Relaxed structures from a DFT study of these cases:
- perovskite SrTiO3 with 4 Sn for Ti in 8 formula units; one quasi-random cell, stress-free
- perovskite SrSnO3; stress-free

They can include metastable forms, forms that only their symmetry keeps from distorting, and reference structures, such as a clean host or a free molecule. Many lattices were held, and may come from another functional. Learned potentials proposed many of the starting structures, and made any amorphous part.

A crystal, started in the perovskite structure (SnSr2TiO6), relaxed in PBEsol with the lattice free:
{"group": "Cc", "cell": {"a": 11.219, "b": 11.276, "c": 7.913, "beta": 90.28}, "sites": [["O", "4a", 0.0188, 0.2719, 0.5086], ["O", "4a", 0.1111, 0.3814, 0.7887], ["O", "4a", 0.1206, 0.1124, 0.2599], ["O", "4a", 0.1362, 0.3648, 0.2038], ["O", "4a", 0.1394, 0.1316, 0.7474], ["O", "4a", 0.2522, 0.4563, 0.501], ["O", "4a", 0.2526, 0.0053, 0.0033], ["O", "4a", 0.3656, 0.3633, 0.7998], ["O", "4a", 0.3666, 0.1378, 0.2558], ["O", "4a", 0.3845, 0.1086, 0.7462], ["O", "4a", 0.3933, 0.3848, 0.216], ["O", "4a", 0.4857, 0.2732, 0.4952], ["Sn", "4a", 0.0006, 0.2507, 0.2517], ["Sn", "4a", 0.2507, 0.4993, 0.7509], ["Sr", "4a", 0.0015, 0.0016, 0.9913], ["Sr", "4a", 0.2472, 0.2392, 0.9996], ["Sr", "4a", 0.2493, 0.2375, 0.4996], ["Sr", "4a", 0.4957, 0.0008, 0.0065], ["Ti", "4a", 0.2457, 0.0051, 0.7455], ["Ti", "4a", 0.494, 0.2452, 0.2509]]}

A crystal, started in the perovskite structure (SnSr2TiO6), relaxed in r2SCAN+rVV10 with the lattice free:
{"group": "Cc", "cell": {"a": 11.233, "b": 11.29, "c": 7.889, "beta": 90.04}, "sites": [["O", "4a", 0.016, 0.274, 0.5071], ["O", "4a", 0.1211, 0.3719, 0.79], ["O", "4a", 0.1258, 0.3748, 0.2049], ["O", "4a", 0.1296, 0.1217, 0.2624], ["O", "4a", 0.1298, 0.1229, 0.7398], ["O", "4a", 0.2516, 0.4578, 0.501], ["O", "4a", 0.2524, 0.0104, 0.9996], ["O", "4a", 0.3747, 0.1192, 0.7381], ["O", "4a", 0.3755, 0.3735, 0.7968], ["O", "4a", 0.3757, 0.1283, 0.2614], ["O", "4a", 0.3819, 0.3741, 0.2126], ["O", "4a", 0.4881, 0.2759, 0.495], ["Sn", "4a", 0.0009, 0.2504, 0.251], ["Sn", "4a", 0.2506, 0.4996, 0.7511], ["Sr", "4a", 0.0033, 0.0007, 0.501], ["Sr", "4a", 0.2488, 0.2428, 0.0018], ["Sr", "4a", 0.2497, 0.2385, 0.5024], ["Sr", "4a", 0.4948, 0.0001, 0.5005], ["Ti", "4a", 0.2459, 0.0046, 0.7538], ["Ti", "4a", 0.4952, 0.2452, 0.2516]]}

A crystal, started in the perovskite structure (24 O, 4 Sn, 8 Sr and 4 Ti atoms), relaxed in LDA with the lattice free:
40
Lattice="7.8825 0.021 0.0027 0.021 7.8833 0.0017 0.0026 0.0018 7.8182" pbc="T T T"
Sr 0.13 0.08 0.018
O 2.092 2.077 0.005
Sr 0.086 3.866 0.018
Sr 3.932 3.859 0.013
O 6.253 6.328 0.01
O 5.806 1.665 0.065
O 6.054 3.896 1.644
O 3.962 5.822 1.571
O 2.105 0.066 1.832
O 0.051 1.872 1.852
Ti 1.92 1.975 1.974
Ti 5.856 1.994 1.972
Sn 1.997 5.921 1.963
Sn 5.935 5.932 1.966
O 3.967 2.091 2.078
O 1.897 3.888 2.087
O 5.816 0.081 2.295
O 0.033 6.027 2.351
Sr 0.001 0.116 3.923
Sr 3.853 0.109 3.907
O 1.892 1.855 3.914
O 6.076 2.3 3.87
Sr 3.82 3.885 3.927
Sr 0.023 3.974 3.923
O 5.628 5.515 3.92
O 2.335 6.003 3.969
O 5.794 0.018 5.476
O 0.085 5.99 5.548
O 3.896 2.065 5.747
O 1.897 3.91 5.759
Ti 1.977 2.038 5.882
Sn 5.925 1.985 5.876
Sn 5.931 5.927 5.875
Ti 1.993 5.987 5.875
O 0.074 1.854 5.996
O 2.082 7.877 5.983
O 3.898 5.823 6.198
O 6.043 3.949 6.272
O 1.658 5.81 7.776
Sr 3.951 7.893 7.814
